Relaxed structures: Fm-3m CaS(100) on Fdd2 Ba3P4(110)

9 cells of CaS(100) on 2 of Ba3P4(110), with [01-1] along [1-10]; the film is strained by +2.6% and −2.6% in the plane and +0.2% along its normal. The learned potential PET-MAD placed the film on the substrate, for up to three pairs of terminations. DFT then relaxed up to 6 Å on each side of the interface, with the rest of the substrate held and the rest of the film rigid, and the same atoms of each slab alone.

The interface (48 Ba, 63 Ca, 64 P and 63 S atoms), relaxed in r2SCAN+rVV10:
238
Lattice="0 11.7431 0 -12.3677 0 0 0 0 56" pbc="T T F"
P -12.071 8.518 6.979
P -5.887 8.518 6.979
Ba -10.835 5.775 7.703
Ba -4.651 5.775 7.703
Ba -12.233 11.534 7.691
Ba -6.05 11.534 7.691
P -6.247 2.965 8.604
P -0.063 2.965 8.604
P -7.561 4.76 8.66
P -1.377 4.76 8.66
P -10.735 8.858 8.675
P -4.551 8.858 8.675
Ba -7.697 8.109 9.503
Ba -1.513 8.109 9.503
Ba -9.271 2.466 9.854
Ba -3.087 2.466 9.854
P -7.668 11.541 10.341
P -1.484 11.541 10.341
P -6.213 1.508 10.401
P -0.029 1.508 10.401
P -10.835 7.465 10.525
P -4.651 7.465 10.525
Ba -10.772 10.559 11.481
Ba -4.588 10.559 11.481
Ba -12.326 4.645 11.574
Ba -6.142 4.645 11.574
P -12.238 7.81 12.227
P -6.054 7.81 12.227
P -9.146 3.838 12.695
P -2.962 3.838 12.695
Ba -9.222 7.019 13.334
Ba -3.039 7.019 13.334
Ba -7.677 1.049 13.454
Ba -1.493 1.049 13.454
P -7.768 4.169 14.405
P -1.584 4.169 14.405
P -10.692 0.127 14.453
P -4.508 0.127 14.453
P -9.314 10.128 14.477
P -3.13 10.128 14.477
Ba -10.819 3.485 15.336
Ba -4.635 3.485 15.336
Ba -12.365 9.356 15.336
Ba -6.181 9.356 15.336
P -10.692 6.842 16.218
P -4.508 6.842 16.218
P -9.314 8.584 16.195
P -3.13 8.584 16.195
P -7.768 2.8 16.266
P -1.584 2.8 16.266
Ba -7.677 5.92 17.217
Ba -1.493 5.92 17.217
Ba -9.222 11.694 17.338
Ba -3.039 11.694 17.338
P -9.146 3.132 17.976
P -2.962 3.132 17.976
P -12.238 10.903 18.444
P -6.054 10.903 18.444
Ba -12.314 2.341 19.082
Ba -6.13 2.341 19.082
Ba -10.768 8.114 19.203
Ba -4.585 8.114 19.203
P -6.222 5.45 20.225
P -0.038 5.45 20.225
P -7.6 7.192 20.202
P -1.416 7.192 20.202
P -10.86 11.234 20.154
P -4.676 11.234 20.154
Ba -9.273 4.678 21.085
Ba -3.089 4.678 21.085
Ba -7.727 10.55 21.085
Ba -1.543 10.55 21.085
P -6.222 3.906 21.944
P -0.038 3.906 21.944
P -7.6 2.164 21.967
P -1.416 2.164 21.967
P -10.86 9.865 22.015
P -4.676 9.865 22.015
Ba -10.768 1.242 22.966
Ba -4.585 1.242 22.966
Ba -12.314 7.016 23.087
Ba -6.13 7.016 23.087
P -12.238 10.197 23.725
P -6.054 10.197 23.725
P -9.209 6.247 24.123
P -2.943 6.296 24.072
Ba -7.705 3.451 24.913
Ba -1.543 3.475 24.945
Ba -9.285 9.387 24.905
Ba -3.017 9.444 24.883
P -7.806 6.594 25.828
P -1.559 6.582 25.831
P -9.319 0.751 26.017
P -4.641 2.501 26.032
P -3.138 0.827 26.057
P -10.735 2.484 26.106
Ba -6.16 11.54 26.629
Ba -4.665 6.08 26.701
Ba -0.001 11.632 26.722
Ba -10.804 5.842 26.875
P -7.633 5.196 27.602
P -1.535 5.258 27.697
P -4.383 9.296 27.85
P -9.322 11.087 27.833
P -10.65 9.284 27.916
P -3.149 11.145 27.862
Ba -1.453 8.306 28.733
Ba -8.973 2.484 28.768
Ba -3.219 2.671 28.817
Ba -7.753 8.242 28.783
P -3.075 5.708 29.162
P -8.927 5.51 29.332
S -4.952 3.196 31.788
S -0.861 3.218 31.838
Ca -11.092 5.269 31.807
Ca -7.11 5.257 31.803
Ca -2.893 5.29 31.898
S -0.802 7.284 31.868
Ca -11.094 9.202 31.918
S -9.051 11.145 31.947
S -0.887 11.062 31.895
S -9.127 3.142 31.966
S -5.078 7.228 31.976
S -4.985 11.127 32.041
Ca -11.215 1.262 32.104
S -9.051 7.342 32.053
Ca -3.036 9.145 32.063
Ca -2.896 1.242 32.167
Ca -6.995 1.289 32.156
Ca -7.003 9.215 32.258
S -11.159 5.239 34.725
Ca -0.829 7.203 34.745
S -11.184 1.32 34.834
Ca -9.108 3.294 34.795
Ca -4.975 3.314 34.762
Ca -0.848 3.312 34.761
S -7.05 5.217 34.754
S -2.907 5.245 34.77
Ca -9.107 7.194 34.811
Ca -4.996 7.163 34.795
S -2.923 9.142 34.819
S -11.16 9.171 34.796
Ca -9.116 11.114 34.823
Ca -0.851 11.076 34.805
S -7.028 1.336 34.861
S -2.904 1.334 34.855
S -7.033 9.174 34.917
Ca -4.965 11.115 34.865
Ca -11.161 1.327 37.645
Ca -7.039 1.327 37.645
Ca -2.916 1.327 37.645
S -9.1 3.284 37.645
S -4.978 3.284 37.645
S -0.855 3.284 37.645
Ca -11.161 5.241 37.645
Ca -7.039 5.241 37.645
Ca -2.916 5.241 37.645
S -9.1 7.198 37.645
S -4.978 7.198 37.645
S -0.855 7.198 37.645
Ca -11.161 9.155 37.645
Ca -7.039 9.155 37.645
Ca -2.916 9.155 37.645
S -9.1 11.113 37.645
S -4.978 11.113 37.645
S -0.855 11.113 37.645
S -11.161 1.327 40.493
S -7.039 1.327 40.493
S -2.916 1.327 40.493
Ca -9.1 3.284 40.493
Ca -4.978 3.284 40.493
Ca -0.855 3.284 40.493
S -11.161 5.241 40.493
S -7.039 5.241 40.493
S -2.916 5.241 40.493
Ca -9.1 7.198 40.493
Ca -4.978 7.198 40.493
Ca -0.855 7.198 40.493
S -11.161 9.155 40.493
S -7.039 9.155 40.493
S -2.916 9.155 40.493
Ca -9.1 11.113 40.493
Ca -4.978 11.113 40.493
Ca -0.855 11.113 40.493
Ca -11.161 1.327 43.341
Ca -7.039 1.327 43.341
Ca -2.916 1.327 43.341
S -9.1 3.284 43.341
S -4.978 3.284 43.341
S -0.855 3.284 43.341
Ca -11.161 5.241 43.341
Ca -7.039 5.241 43.341
Ca -2.916 5.241 43.341
S -9.1 7.198 43.341
S -4.978 7.198 43.341
S -0.855 7.198 43.341
Ca -11.161 9.155 43.341
Ca -7.039 9.155 43.341
Ca -2.916 9.155 43.341
S -9.1 11.113 43.341
S -4.978 11.113 43.341
S -0.855 11.113 43.341
S -11.162 1.327 46.162
S -7.04 1.327 46.162
S -2.917 1.327 46.162
Ca -9.099 3.284 46.197
Ca -4.976 3.284 46.197
Ca -0.854 3.284 46.197
S -11.162 5.241 46.162
S -7.04 5.241 46.162
S -2.917 5.241 46.162
Ca -9.099 7.198 46.197
Ca -4.976 7.198 46.197
Ca -0.854 7.198 46.197
S -11.162 9.155 46.162
S -7.04 9.155 46.162
S -2.917 9.155 46.162
Ca -9.099 11.113 46.197
Ca -4.976 11.113 46.197
Ca -0.854 11.113 46.197
Ca -11.159 1.325 48.953
Ca -7.037 1.325 48.953
Ca -2.914 1.325 48.953
S -9.098 3.283 49.036
S -4.976 3.283 49.036
S -0.853 3.283 49.036
Ca -11.159 5.239 48.953
Ca -7.037 5.239 48.953
Ca -2.914 5.239 48.953
S -9.098 7.197 49.036
S -4.976 7.197 49.036
S -0.853 7.197 49.036
Ca -11.159 9.153 48.953
Ca -7.037 9.153 48.953
Ca -2.914 9.153 48.953
S -9.098 11.111 49.036
S -4.976 11.111 49.036
S -0.853 11.111 49.036

The strained slab of Fm-3m CaS(100) alone (63 Ca and 63 S atoms), relaxed in r2SCAN+rVV10:
126
Lattice="0 11.7431 0 -12.3677 0 0 0 0 30.24" pbc="T T F"
S -9.101 3.294 6.576
S -4.978 3.294 6.576
S -0.856 3.294 6.576
S -9.101 7.209 6.576
S -4.978 7.209 6.576
S -0.856 7.209 6.576
S -9.101 11.123 6.576
S -4.978 11.123 6.576
S -0.856 11.123 6.576
Ca -11.162 1.337 6.67
Ca -7.039 1.337 6.67
Ca -2.917 1.337 6.67
Ca -11.162 5.251 6.67
Ca -7.039 5.251 6.67
Ca -2.917 5.251 6.67
Ca -11.162 9.166 6.67
Ca -7.04 9.166 6.67
Ca -2.917 9.166 6.67
S -11.163 1.338 9.446
S -7.04 1.338 9.446
S -2.918 1.338 9.446
Ca -9.101 3.295 9.424
Ca -4.979 3.295 9.424
Ca -0.856 3.295 9.424
S -11.163 5.252 9.446
S -7.04 5.252 9.446
S -2.918 5.252 9.446
Ca -9.101 7.209 9.424
Ca -4.979 7.209 9.424
Ca -0.856 7.209 9.424
S -11.163 9.166 9.446
S -7.04 9.166 9.446
S -2.918 9.166 9.446
Ca -9.101 11.123 9.424
Ca -4.979 11.123 9.424
Ca -0.856 11.123 9.424
Ca -11.163 1.338 12.273
Ca -7.04 1.338 12.273
Ca -2.918 1.338 12.273
S -9.101 3.295 12.273
S -4.979 3.295 12.273
S -0.856 3.295 12.273
Ca -11.163 5.253 12.273
Ca -7.04 5.253 12.273
Ca -2.918 5.253 12.273
S -9.101 7.21 12.273
S -4.979 7.21 12.273
S -0.856 7.21 12.273
Ca -11.163 9.167 12.273
Ca -7.04 9.167 12.273
Ca -2.918 9.167 12.273
S -9.101 11.124 12.273
S -4.979 11.124 12.273
S -0.856 11.124 12.273
S -11.163 1.338 15.121
S -7.04 1.338 15.121
S -2.918 1.338 15.121
Ca -9.101 3.295 15.121
Ca -4.979 3.295 15.121
Ca -0.856 3.295 15.121
S -11.163 5.253 15.121
S -7.04 5.253 15.121
S -2.918 5.253 15.121
Ca -9.101 7.21 15.121
Ca -4.979 7.21 15.121
Ca -0.856 7.21 15.121
S -11.163 9.167 15.121
S -7.04 9.167 15.121
S -2.918 9.167 15.121
Ca -9.101 11.124 15.121
Ca -4.979 11.124 15.121
Ca -0.856 11.124 15.121
Ca -11.163 1.338 17.969
Ca -7.04 1.338 17.969
Ca -2.918 1.338 17.969
S -9.101 3.295 17.969
S -4.979 3.295 17.969
S -0.856 3.295 17.969
Ca -11.163 5.253 17.969
Ca -7.04 5.253 17.969
Ca -2.918 5.253 17.969
S -9.101 7.21 17.969
S -4.979 7.21 17.969
S -0.856 7.21 17.969
Ca -11.163 9.167 17.969
Ca -7.04 9.167 17.969
Ca -2.918 9.167 17.969
S -9.101 11.124 17.969
S -4.979 11.124 17.969
S -0.856 11.124 17.969
S -11.163 1.338 20.79
S -7.041 1.338 20.79
S -2.918 1.338 20.79
Ca -9.101 3.295 20.825
Ca -4.978 3.295 20.825
Ca -0.855 3.295 20.825
S -11.163 5.253 20.79
S -7.041 5.253 20.79
S -2.918 5.253 20.79
Ca -9.101 7.21 20.825
Ca -4.978 7.21 20.825
Ca -0.855 7.21 20.825
S -11.163 9.167 20.79
S -7.041 9.167 20.79
S -2.918 9.167 20.79
Ca -9.101 11.124 20.825
Ca -4.978 11.124 20.825
Ca -0.855 11.124 20.825
Ca -11.161 1.336 23.581
Ca -7.038 1.336 23.581
Ca -2.916 1.336 23.581
Ca -11.161 5.251 23.581
Ca -7.038 5.251 23.581
Ca -2.916 5.251 23.581
Ca -11.161 9.165 23.581
Ca -7.038 9.165 23.581
Ca -2.916 9.165 23.581
S -9.1 3.294 23.663
S -4.977 3.294 23.663
S -0.854 3.294 23.663
S -9.1 7.209 23.663
S -4.977 7.209 23.663
S -0.854 7.209 23.663
S -9.1 11.123 23.663
S -4.977 11.123 23.663
S -0.854 11.123 23.663
